Relaxed structures from a DFT study of interstitial O in amorphous InGaZnO4 of low density (5.53 g/cm³)

They can include metastable forms and reference structures, such as a clean host or a free molecule. Learned potentials proposed many of the starting structures, and made any amorphous part.

A periodic cell (Ga24In24O97Zn24), relaxed in r2SCAN:
169
Lattice="13.157 0 0 0 13.157 0 0 0 13.157" pbc="T T T"
O 12.812 2.267 0.112
O 10.518 9.784 0.058
O 7.991 12.234 0.081
Zn 0.321 12.768 0.214
Zn 3.577 12.921 0.274
O 8.76 4.884 0.39
In 4.912 8.4 0.412
O 3.326 1.643 0.64
O 2.592 4.786 0.584
O 6.439 1.658 0.668
Zn 4.943 2.829 0.689
Ga 9.521 13.118 0.694
In 7.915 3.058 0.81
In 2.292 10.176 0.755
O 10.789 6.933 0.922
Zn 9.439 8.386 0.962
In 6.248 11.476 1.007
Ga 12.044 10.162 1.07
In 6.957 6.151 1.159
O 3.223 8.483 1.539
O 4.071 11.487 1.48
O 12.396 11.916 1.508
O 0.747 6.46 1.556
O 5.906 4.367 1.677
In 10.265 5.047 1.915
Ga 13.049 2.605 1.98
O 5.912 7.717 2.22
O 11.416 3.252 2.261
Ga 1.983 5.34 2.275
Zn 12.343 7.222 2.331
O 9.963 0.33 2.365
O 0.836 1.057 2.359
Zn 2.56 2.007 2.419
O 11.935 9.119 2.599
O 1.449 10.696 2.603
O 8.321 6.301 2.723
O 8.742 3.521 2.8
O 1.328 3.627 2.762
O 9.068 8.996 2.78
O 6.666 10.898 2.887
Zn 10.107 2.12 3.073
O 4.228 2.775 3.164
Ga 4.876 4.515 3.225
O 3.54 5.794 3.18
In 0.303 12.38 3.309
O 11.52 5.788 3.444
In 4.029 7.993 3.394
Zn 3.686 11.839 3.365
In 7.441 8.168 3.709
Ga 10.546 9.386 3.802
O 4.996 0.017 4.006
O 2.001 7.963 4.147
Zn 9.951 12.724 4.146
Ga 1.807 9.819 4.184
Ga 6.591 12.156 4.179
In 8.036 4.984 4.29
O 3.658 10.071 4.302
O 2.158 12.605 4.381
O 8.022 0.039 4.573
Ga 4.618 1.694 4.65
O 5.892 4.972 4.712
O 10.149 10.922 4.713
Ga 12.299 4.864 4.825
O 12.095 12.997 4.804
O 10.185 1.611 4.946
Zn 1.509 3.314 4.892
O 5.616 8.24 4.861
O 1.02 5.225 5.077
O 12.721 3.018 5.151
O 0.459 10.423 5.227
O 11.05 8.417 5.292
O 2.876 2.033 5.391
O 8.147 6.892 5.356
In 8.217 1.776 5.644
Ga 1.871 6.813 5.572
O 5.988 2.175 5.729
Zn 4.987 9.947 5.718
O 6.416 11.173 5.714
Ga 11.865 1.477 5.801
Zn 5.457 6.603 5.804
Ga 2.205 0.37 5.93
O 8.261 3.829 5.967
Zn 12.715 8.975 6.103
O 11.477 5.593 6.287
O 3.54 6.529 6.304
Zn 12.876 11.878 6.283
In 9.935 7.035 6.416
Zn 10.098 10.455 6.535
O 0.692 7.608 6.726
O 0.563 0.428 6.797
In 6.352 3.894 6.84
Zn 7.201 12.237 7.03
O 8.163 0.831 7.513
O 11.928 10.588 7.486
O 3.086 13.1 7.516
O 11.214 1.453 7.588
O 5.936 5.849 7.597
O 4.442 10.235 7.595
In 12.999 5.963 7.742
O 9.671 8.831 7.667
O 8.76 11.315 7.78
O 6.926 8.538 8.028
O 8.989 6.022 8.149
Zn 9.697 0.015 8.327
In 3.633 6.057 8.322
Ga 4.317 11.964 8.259
O 5.926 12.824 8.403
Ga 7.335 6.744 8.471
O 6.632 2.99 8.648
O 1.628 5.612 8.601
Ga 8.323 9.724 8.604
O 0.683 2.636 8.666
Ga 11.992 2.691 8.723
O 11.605 7.177 8.704
In 1.521 0.759 8.82
O 11.723 4.516 8.844
Zn 11.274 9.014 8.808
Ga 5.269 9.104 8.765
Ga 6.935 1.168 9
Ga 10.485 5.814 9.229
Zn 12.283 11.574 9.19
O 3.885 4.282 9.319
O 4.058 7.846 9.391
Zn 1.88 3.94 9.516
O 0.726 12.296 9.757
O 10.64 12.411 9.802
O 3.74 11.718 10.031
O 6.124 9.906 10.149
O 8.259 0.67 10.29
O 7.142 6.873 10.293
O 2.736 1.464 10.437
In 5.506 3.524 10.371
O 8.897 9.66 10.385
O 11.864 9.913 10.437
O 11.438 2.352 10.464
O 1.503 9.293 10.478
O 5.755 1.433 10.58
Zn 4.229 0.324 10.721
Zn 1.951 11.251 10.772
Ga 2.95 8.227 10.855
O 10.059 6.024 11.002
In 10.173 0.948 11.13
O 1.11 4.032 11.361
In 7.341 8.71 11.415
Ga 13.123 8.987 11.443
Zn 4.974 10.795 11.416
In 10.232 10.893 11.439
In 8.13 5.582 11.618
Zn 12.361 3.438 11.685
O 7.092 3.858 11.676
O 2.687 6.608 11.696
O 12.752 7.221 11.69
In 7.066 0.663 12.082
O 4.259 3.694 12.114
O 3.674 9.414 12.1
In 2.35 2.572 12.161
Ga 11.236 6.406 12.372
O 5.25 12.517 12.353
O 10.737 12.617 12.52
O 0.591 1.336 12.614
Ga 3.888 5.454 12.58
In 0.909 5.789 12.656
O 1.991 11.935 12.687
O 5.367 6.486 12.837
O 9.103 1.6 12.92
O 12.084 4.875 12.891
O 8.083 7.465 12.933
O 6.296 9.782 12.913
O 0.311 9.651 13.135

A periodic cell (Ga24In24O97Zn24), relaxed in HSE06:
169
Lattice="13.157 0 0 0 13.157 0 0 0 13.157" pbc="T T T"
O 12.847 2.264 0.116
O 10.518 9.794 0.068
O 7.961 12.259 0.086
Zn 0.323 12.747 0.179
Zn 3.577 12.931 0.272
O 8.747 4.884 0.392
In 4.907 8.405 0.42
O 3.335 1.662 0.626
O 6.449 1.694 0.638
O 2.601 4.814 0.583
Zn 4.951 2.859 0.66
Ga 9.499 13.121 0.682
In 7.934 3.057 0.796
In 2.288 10.193 0.777
O 10.773 6.899 0.914
Zn 9.447 8.383 0.964
In 6.233 11.479 0.996
In 6.941 6.149 1.147
Ga 12.045 10.172 1.08
O 0.746 6.469 1.541
O 4.058 11.505 1.481
O 12.412 11.925 1.504
O 3.238 8.521 1.554
O 5.883 4.387 1.671
In 10.233 5.046 1.937
Ga 13.043 2.629 1.981
O 11.402 3.258 2.243
O 5.91 7.71 2.221
O 9.954 0.326 2.348
Ga 1.983 5.362 2.265
Zn 12.327 7.206 2.312
O 0.836 1.1 2.401
Zn 2.56 2.053 2.393
O 11.902 9.109 2.588
O 1.431 10.7 2.615
O 8.294 6.264 2.719
O 8.734 3.514 2.789
O 1.317 3.657 2.75
O 9.046 8.966 2.796
O 6.654 10.975 2.873
Zn 10.106 2.114 3.063
O 4.205 2.811 3.191
Ga 4.862 4.539 3.217
O 3.531 5.818 3.178
In 0.316 12.414 3.297
O 11.507 5.778 3.446
In 4.034 8.01 3.397
Zn 3.7 11.854 3.374
In 7.442 8.1 3.707
Ga 10.525 9.39 3.798
O 4.976 0.065 4.004
Zn 9.914 12.719 4.125
O 2.031 7.981 4.181
Ga 1.826 9.839 4.194
Ga 6.566 12.211 4.174
In 8.01 4.953 4.283
O 3.675 10.079 4.296
O 2.151 12.585 4.394
O 8.004 0.079 4.551
Ga 4.602 1.731 4.666
O 5.89 4.98 4.695
O 10.151 10.928 4.706
Ga 12.298 4.88 4.835
O 12.122 13.007 4.803
O 10.171 1.598 4.937
Zn 1.491 3.318 4.892
O 5.625 8.224 4.857
O 1.013 5.232 5.078
O 12.7 3.032 5.159
O 8.171 6.859 5.336
O 11.025 8.444 5.306
O 0.487 10.399 5.258
O 2.857 2.03 5.398
Ga 1.876 6.809 5.582
In 8.213 1.769 5.661
O 5.975 2.202 5.742
Zn 5.01 9.945 5.71
O 6.373 11.239 5.707
Ga 11.847 1.479 5.781
Zn 5.436 6.586 5.807
Ga 2.212 0.36 5.934
O 8.252 3.813 5.956
Zn 12.724 8.954 6.086
O 11.485 5.629 6.292
O 3.535 6.514 6.327
Zn 12.897 11.867 6.272
In 9.928 7.032 6.406
Zn 10.124 10.425 6.53
O 0.689 7.59 6.733
O 0.588 0.396 6.818
In 6.369 3.892 6.861
Zn 7.201 12.219 7.057
O 8.164 0.818 7.517
O 11.934 10.586 7.498
O 3.104 13.092 7.516
O 11.219 1.443 7.572
O 5.963 5.842 7.594
O 4.468 10.221 7.596
O 9.697 8.805 7.686
In 12.996 5.963 7.757
O 8.768 11.287 7.763
O 6.944 8.539 8.05
O 9.005 6.032 8.15
Zn 9.712 0.001 8.307
In 3.617 6.051 8.333
Ga 4.327 11.948 8.251
O 5.929 12.816 8.429
Ga 7.348 6.742 8.477
O 1.627 5.569 8.566
Ga 8.357 9.706 8.61
O 0.675 2.597 8.686
Ga 11.99 2.671 8.722
O 6.64 2.981 8.652
In 1.53 0.735 8.814
O 11.709 4.493 8.811
O 11.645 7.157 8.775
Zn 11.324 8.998 8.798
Ga 5.275 9.088 8.774
Ga 6.942 1.164 9.007
Ga 10.494 5.8 9.23
Zn 12.28 11.571 9.206
O 3.904 4.282 9.306
O 4.046 7.838 9.382
Zn 1.887 3.911 9.499
O 0.724 12.298 9.767
O 10.631 12.408 9.805
O 3.743 11.709 10.018
O 6.095 9.872 10.178
O 8.251 0.676 10.305
O 7.17 6.885 10.295
O 2.74 1.447 10.426
In 5.515 3.527 10.363
O 8.872 9.683 10.404
O 11.428 2.336 10.462
O 1.5 9.285 10.49
O 11.864 9.906 10.451
O 5.759 1.445 10.583
Zn 4.247 0.317 10.685
Zn 1.957 11.244 10.763
Ga 2.95 8.226 10.857
O 10.07 5.988 11.007
In 10.159 0.941 11.124
O 1.139 4.014 11.357
In 7.332 8.712 11.424
Zn 4.957 10.79 11.424
In 10.239 10.88 11.439
Ga 13.126 8.988 11.461
In 8.141 5.597 11.62
Zn 12.39 3.409 11.674
O 7.081 3.902 11.655
O 2.681 6.602 11.679
O 12.758 7.231 11.729
In 7.054 0.663 12.08
In 2.37 2.556 12.136
O 4.252 3.71 12.093
O 3.669 9.4 12.109
O 5.242 12.52 12.348
Ga 11.249 6.381 12.37
O 10.702 12.608 12.506
Ga 3.884 5.464 12.567
In 0.918 5.78 12.647
O 0.615 1.349 12.661
O 1.999 11.926 12.686
O 5.35 6.504 12.842
O 9.107 1.605 12.914
O 12.122 4.866 12.859
O 8.072 7.464 12.933
O 6.29 9.776 12.93
O 0.312 9.674 13.142

A periodic cell (Ga24In24O97Zn24, charge -1, net moment 1 μB), relaxed in r2SCAN:
169
Lattice="13.157 0 0 0 13.157 0 0 0 13.157" pbc="T T T"
O 10.493 9.893 0.071
O 8.009 12.281 0.176
Zn 3.56 12.868 0.241
Zn 12.63 0.188 0.27
O 8.78 4.925 0.371
In 4.889 8.405 0.361
O 3.309 1.588 0.648
O 12.152 2.117 0.606
O 6.429 1.691 0.702
Zn 4.904 2.819 0.713
O 2.636 4.876 0.666
Ga 9.491 0.077 0.762
In 7.883 3.125 0.81
O 10.801 6.992 0.804
In 2.24 10.215 0.754
Zn 9.453 8.431 0.899
In 6.256 11.453 1.036
In 6.934 6.192 1.119
Ga 12.05 10.235 1.057
O 3.215 8.537 1.506
O 4.123 11.511 1.516
O 12.373 11.967 1.543
O 0.739 6.482 1.572
O 5.939 4.386 1.665
In 10.199 5.226 1.957
Ga 12.992 2.648 2.155
O 5.912 7.768 2.185
Zn 12.351 7.321 2.262
O 10.074 0.5 2.389
Zn 2.567 2.012 2.41
Ga 1.96 5.388 2.369
O 0.832 1.12 2.511
O 11.929 9.198 2.586
O 1.422 10.685 2.626
O 1.383 3.615 2.699
O 8.274 6.318 2.701
O 9.088 8.976 2.745
O 8.824 3.587 2.774
O 6.719 10.885 2.92
O 11.634 3.566 2.981
O 4.271 2.784 3.133
Zn 10.178 2.248 3.21
Ga 4.892 4.538 3.202
O 3.578 5.835 3.199
In 0.342 12.401 3.29
O 11.391 6.081 3.433
In 4.052 8.04 3.352
Zn 3.751 11.874 3.378
In 7.45 8.196 3.692
Ga 10.538 9.419 3.786
O 5.062 0.032 4.024
O 2.05 8.009 4.13
Ga 1.865 9.864 4.213
Ga 6.669 12.178 4.184
Zn 10.049 12.783 4.153
In 8.048 5.017 4.304
O 3.72 10.094 4.284
O 2.196 12.558 4.403
O 8.082 0.109 4.498
Ga 12.21 4.759 4.542
Ga 4.666 1.717 4.634
O 5.914 4.969 4.695
O 0.998 5.256 4.691
O 10.09 10.951 4.684
O 12.129 12.959 4.821
Zn 1.528 3.325 4.863
O 5.631 8.225 4.854
O 10.271 1.614 5.055
O 8.206 6.917 5.328
O 11.025 8.525 5.344
O 0.565 10.376 5.348
O 2.912 2.041 5.351
O 12.846 3.018 5.388
Ga 1.844 6.753 5.445
In 8.267 1.768 5.685
O 6.017 2.18 5.745
Zn 5.06 9.962 5.691
O 6.488 11.197 5.72
Zn 5.388 6.578 5.768
Ga 2.23 0.389 5.91
Ga 11.986 1.441 5.903
O 8.282 3.827 5.955
O 11.453 5.486 6.082
Zn 12.756 8.924 6.11
O 3.483 6.405 6.239
Zn 12.912 11.842 6.302
In 10.001 7.008 6.395
Zn 10.127 10.392 6.503
O 0.66 7.464 6.638
O 0.578 0.44 6.776
In 6.384 3.899 6.851
Zn 7.23 12.234 7.081
O 11.923 10.56 7.491
O 3.104 13.113 7.492
O 8.187 0.832 7.553
In 12.938 5.779 7.563
O 5.92 5.852 7.563
O 4.465 10.239 7.551
O 11.256 1.34 7.695
O 9.652 8.805 7.695
O 8.812 11.32 7.78
O 6.922 8.552 7.997
O 8.957 5.975 8.098
Ga 4.324 11.96 8.229
In 3.558 6.006 8.271
Zn 9.763 13.141 8.314
Ga 7.333 6.757 8.42
O 5.928 12.836 8.406
O 1.56 5.468 8.477
O 11.546 7.088 8.479
Ga 8.329 9.734 8.605
O 6.624 2.998 8.671
O 11.643 4.437 8.696
Ga 5.251 9.085 8.734
In 1.534 0.718 8.825
O 0.652 2.57 8.793
Ga 11.973 2.634 8.837
Zn 11.272 8.93 8.809
Ga 6.936 1.173 9.025
Ga 10.461 5.746 9.163
Zn 12.271 11.516 9.2
O 4.016 7.814 9.294
O 3.847 4.301 9.368
Zn 1.828 3.931 9.596
O 0.779 12.174 9.624
O 10.661 12.408 9.874
O 3.758 11.691 9.984
O 6.107 9.893 10.115
O 8.227 0.625 10.325
O 7.173 6.894 10.251
O 2.795 1.429 10.39
In 5.473 3.524 10.396
O 8.879 9.716 10.397
O 11.839 9.836 10.438
O 1.484 9.229 10.467
O 5.757 1.442 10.6
O 11.346 2.459 10.571
Zn 4.266 0.27 10.71
Ga 2.941 8.162 10.802
Zn 1.958 11.206 10.769
O 10.087 5.974 10.944
In 10.11 0.997 11.134
In 7.327 8.729 11.39
Zn 4.954 10.78 11.398
In 10.252 10.932 11.442
O 1.117 3.97 11.457
Ga 13.121 8.922 11.451
In 8.145 5.606 11.588
O 2.676 6.538 11.632
O 12.777 7.136 11.647
O 7.065 3.905 11.692
Zn 12.467 3.1 12.026
O 3.737 9.32 11.995
In 7.04 0.666 12.128
In 2.322 2.427 12.148
O 4.218 3.653 12.144
O 0.503 1.266 12.242
Ga 11.276 6.284 12.328
O 5.287 12.495 12.342
Ga 3.875 5.432 12.578
O 2.164 11.807 12.593
O 10.753 12.723 12.584
In 0.925 5.737 12.703
O 5.357 6.482 12.806
O 9.039 1.647 12.921
O 8.081 7.484 12.899
O 6.306 9.792 12.909
O 12.108 4.791 12.968
O 0.273 9.601 13.142

A periodic cell (Ga24In24O97Zn24, charge -1, net moment 1 μB), relaxed in HSE06:
169
Lattice="13.157 0 0 0 13.157 0 0 0 13.157" pbc="T T T"
O 10.49 9.908 0.081
O 7.98 12.307 0.172
Zn 3.555 12.884 0.243
Zn 12.579 0.195 0.279
O 8.765 4.928 0.373
In 4.883 8.413 0.365
O 3.311 1.618 0.629
O 12.236 2.136 0.585
O 2.636 4.885 0.627
O 6.439 1.726 0.671
Zn 4.913 2.847 0.665
Ga 9.464 0.082 0.758
In 7.899 3.128 0.804
O 10.779 6.974 0.801
In 2.23 10.237 0.785
Zn 9.451 8.438 0.905
In 6.236 11.466 1.023
In 6.911 6.19 1.105
Ga 12.048 10.243 1.072
O 0.749 6.489 1.544
O 3.231 8.581 1.518
O 4.113 11.543 1.527
O 12.384 11.97 1.558
O 5.921 4.395 1.653
In 10.158 5.245 1.976
Ga 13.009 2.666 2.158
Zn 12.347 7.302 2.246
O 5.905 7.758 2.185
Ga 1.978 5.398 2.317
O 10.061 0.498 2.377
Zn 2.577 2.055 2.393
O 0.851 1.152 2.556
O 11.896 9.181 2.577
O 1.404 10.685 2.648
O 1.386 3.651 2.7
O 8.241 6.284 2.697
O 8.828 3.588 2.766
O 9.063 8.949 2.767
O 6.713 10.966 2.898
O 11.639 3.552 2.99
Zn 10.185 2.242 3.214
O 4.259 2.808 3.166
Ga 4.884 4.55 3.192
O 3.57 5.846 3.179
In 0.358 12.428 3.287
O 11.392 6.06 3.42
In 4.054 8.048 3.352
Zn 3.768 11.884 3.397
In 7.448 8.125 3.694
Ga 10.52 9.412 3.788
O 5.047 0.069 4.044
Zn 10.03 12.777 4.142
O 2.074 8.012 4.155
Ga 1.881 9.872 4.227
Ga 6.654 12.223 4.182
In 8.029 4.987 4.3
O 3.733 10.091 4.282
O 2.191 12.537 4.42
O 8.072 0.139 4.496
Ga 12.204 4.747 4.549
Ga 4.656 1.746 4.661
O 5.915 4.977 4.673
O 10.097 10.947 4.684
O 0.972 5.244 4.769
O 5.639 8.206 4.848
O 12.146 12.949 4.82
Zn 1.515 3.325 4.891
O 10.265 1.591 5.056
O 8.229 6.881 5.308
O 11.015 8.523 5.348
O 2.901 2.035 5.372
O 12.829 3.003 5.394
O 0.602 10.347 5.392
Ga 1.845 6.747 5.455
In 8.274 1.759 5.706
Zn 5.083 9.956 5.684
O 6.467 11.237 5.711
O 6.012 2.207 5.762
Zn 5.376 6.559 5.771
Ga 2.231 0.38 5.916
Ga 11.981 1.423 5.896
O 8.278 3.809 5.945
O 11.443 5.494 6.082
Zn 12.76 8.902 6.094
O 3.481 6.393 6.254
Zn 12.931 11.824 6.295
In 9.997 6.999 6.391
Zn 10.14 10.378 6.504
O 0.663 7.454 6.649
O 0.587 0.42 6.784
In 6.406 3.898 6.87
Zn 7.228 12.217 7.099
O 11.921 10.564 7.508
O 3.106 13.098 7.494
O 8.189 0.819 7.561
O 5.954 5.844 7.556
In 12.931 5.771 7.553
O 4.491 10.23 7.552
O 11.257 1.324 7.688
O 9.672 8.786 7.705
O 8.813 11.298 7.778
O 6.939 8.553 8.02
O 8.973 5.986 8.103
Ga 4.329 11.949 8.223
In 3.529 6.005 8.275
Zn 9.769 13.125 8.311
O 1.55 5.437 8.45
Ga 7.345 6.756 8.429
O 5.926 12.836 8.417
O 11.576 7.072 8.512
Ga 8.359 9.716 8.615
O 6.637 2.99 8.673
O 11.636 4.419 8.681
Ga 5.258 9.074 8.741
In 1.539 0.702 8.82
O 0.646 2.54 8.793
Ga 11.971 2.619 8.828
Zn 11.318 8.923 8.794
Ga 6.941 1.17 9.028
Ga 10.474 5.738 9.165
Zn 12.268 11.517 9.219
O 3.865 4.307 9.345
O 4.003 7.81 9.276
Zn 1.831 3.905 9.57
O 0.773 12.185 9.637
O 10.647 12.401 9.892
O 3.76 11.691 9.974
O 6.084 9.869 10.137
O 8.223 0.638 10.339
O 7.197 6.91 10.255
O 2.797 1.427 10.374
In 5.483 3.53 10.378
O 8.858 9.734 10.417
O 1.482 9.229 10.478
O 11.837 9.834 10.45
O 5.762 1.455 10.598
O 11.353 2.424 10.563
Zn 4.277 0.274 10.678
Ga 2.94 8.164 10.793
Zn 1.961 11.209 10.766
O 10.094 5.956 10.946
In 10.098 0.992 11.137
O 1.129 3.954 11.443
In 7.316 8.737 11.4
Zn 4.933 10.78 11.403
In 10.257 10.922 11.445
Ga 13.125 8.935 11.469
In 8.154 5.624 11.589
O 2.664 6.534 11.6
O 7.054 3.952 11.664
O 12.775 7.156 11.671
Zn 12.463 3.113 12.003
O 3.747 9.296 11.988
In 7.027 0.671 12.122
In 2.33 2.423 12.122
O 4.216 3.67 12.108
O 0.537 1.223 12.251
Ga 11.278 6.285 12.327
O 5.279 12.504 12.336
Ga 3.869 5.442 12.54
O 2.194 11.784 12.594
O 10.728 12.723 12.587
In 0.926 5.733 12.673
O 5.334 6.499 12.811
O 9.044 1.657 12.92
O 12.133 4.804 12.934
O 8.063 7.487 12.901
O 6.298 9.793 12.925
O 0.27 9.624 13.153

A periodic cell (Ga24In24O97Zn24, charge -1, net moment 1 μB), relaxed in r2SCAN:
169
Lattice="13.157 0 0 0 13.157 0 0 0 13.157" pbc="T T T"
Zn 13.037 12.953 0.044
O 0.264 9.592 0.078
O 10.465 9.87 0.156
Zn 3.483 12.863 0.274
O 8.718 4.79 0.368
In 4.91 8.467 0.42
Ga 9.709 0.083 0.546
O 2.618 4.779 0.613
O 3.385 1.599 0.661
O 6.484 1.637 0.66
Zn 4.97 2.8 0.697
In 2.224 10.211 0.773
O 10.822 6.9 0.89
In 6.35 11.55 0.883
Zn 9.476 8.373 1.038
In 7.927 3.006 1.129
In 6.951 6.175 1.148
Ga 12.009 10.194 1.166
O 4.069 11.446 1.437
O 3.183 8.479 1.494
In 10.555 4.814 1.606
O 0.691 6.339 1.602
O 12.416 11.922 1.626
O 6.005 4.304 1.681
Ga 0.114 2.397 1.806
O 11.575 2.942 1.939
O 5.9 7.796 2.207
O 9.751 0.363 2.321
Ga 1.986 5.288 2.358
Zn 12.288 7.186 2.365
O 1.023 0.97 2.516
Zn 2.708 1.917 2.503
O 1.419 3.519 2.68
O 11.895 9.077 2.66
O 1.487 10.65 2.659
O 6.83 11.069 2.736
O 9.011 3.552 2.842
O 8.185 6.307 2.755
O 9.078 8.956 2.866
Zn 10.335 2.06 3.089
O 3.615 5.766 3.144
O 4.344 2.767 3.167
Ga 4.971 4.51 3.244
O 11.506 5.59 3.325
Zn 3.72 11.799 3.345
In 4.036 7.983 3.353
In 0.382 12.321 3.361
In 7.463 8.075 3.778
O 5.032 0.031 3.91
Ga 10.537 9.357 3.926
Ga 6.63 12.194 4.115
Zn 9.969 12.671 4.105
O 2.035 7.939 4.151
Ga 1.843 9.79 4.246
In 8.271 5.024 4.33
O 3.709 10.023 4.269
O 2.246 12.495 4.483
Ga 4.692 1.672 4.657
O 5.982 4.968 4.729
O 8.063 13.135 4.736
Zn 1.519 3.245 4.777
Ga 12.322 4.822 4.783
O 1.066 5.22 4.781
O 10.13 10.906 4.818
O 12.117 12.989 4.77
O 10.269 1.598 4.936
O 5.613 8.172 4.885
O 12.771 2.99 5.109
O 2.924 2.003 5.342
O 0.516 10.383 5.296
O 8.288 6.876 5.399
O 11.059 8.399 5.409
Ga 1.795 6.77 5.538
O 6.362 11.173 5.612
In 8.353 1.76 5.713
O 6.072 2.139 5.714
Zn 4.995 9.901 5.721
Ga 11.946 1.454 5.843
Zn 5.359 6.551 5.823
Ga 2.232 0.368 5.958
O 8.335 3.806 5.973
O 11.506 5.517 6.245
O 3.449 6.441 6.305
Zn 12.691 9.036 6.302
Zn 12.854 11.891 6.267
In 9.991 7.055 6.631
O 0.622 7.519 6.715
Zn 10.093 10.419 6.695
O 0.565 0.467 6.764
In 6.4 3.922 6.752
Zn 7.208 12.262 6.891
O 11.946 10.626 7.398
O 8.187 0.828 7.57
O 11.249 1.514 7.585
O 5.827 5.799 7.623
O 4.415 10.235 7.593
O 3.054 13.124 7.59
In 12.867 5.96 7.825
O 9.554 8.845 7.83
O 8.599 11.295 7.825
O 6.821 8.462 7.997
O 8.838 5.922 8.132
In 3.513 6.066 8.331
Ga 4.295 11.959 8.272
O 5.91 12.81 8.319
Ga 7.24 6.693 8.501
O 6.453 2.964 8.563
O 11.256 6.999 8.58
Zn 9.487 13.033 8.64
O 0.726 2.594 8.719
O 1.508 5.675 8.71
Ga 8.144 9.739 8.671
Ga 12.036 2.628 8.787
Ga 5.224 9.08 8.759
In 1.433 0.677 8.873
Ga 6.835 1.177 8.908
O 11.723 4.437 8.919
Zn 12.19 11.295 9.2
O 3.714 4.287 9.335
Ga 10.235 5.467 9.32
O 4.003 7.849 9.401
Zn 10.61 8.525 9.543
Zn 1.753 3.979 9.583
O 0.648 12.159 9.701
O 10.583 12.156 9.824
O 6.228 9.918 10.057
O 3.737 11.702 10.057
O 8.237 0.876 10.237
In 5.32 3.462 10.253
O 9.214 4.151 10.342
O 7.101 6.844 10.342
O 8.953 9.589 10.419
O 5.686 1.399 10.548
O 2.588 1.362 10.623
O 11.609 2.131 10.555
O 1.481 9.303 10.565
O 11.761 9.744 10.57
Zn 4.152 0.31 10.791
Zn 1.899 11.279 10.833
O 10.074 6.599 10.938
Ga 2.929 8.231 10.893
In 9.628 2.24 10.968
In 7.391 8.666 11.438
Zn 5.036 10.78 11.359
O 6.965 3.891 11.529
O 1.088 4.032 11.454
Ga 13.111 8.966 11.53
In 8.272 5.6 11.601
In 10.238 11.065 11.559
O 2.697 6.601 11.72
O 12.851 7.153 11.722
Zn 12.488 3.15 11.905
In 7.07 0.68 12.042
O 4.303 3.697 12.134
O 3.711 9.444 12.068
In 2.286 2.555 12.309
Ga 11.26 6.437 12.312
O 5.291 12.513 12.352
Ga 3.899 5.463 12.607
O 11.093 12.738 12.604
In 0.931 5.766 12.716
O 1.804 12.017 12.722
O 6.32 9.812 12.847
O 9.109 1.769 12.932
O 11.886 4.755 12.853
O 5.357 6.509 12.88
O 8.103 7.456 12.99
O 8.193 12.274 13
O 0.339 1.869 13.141
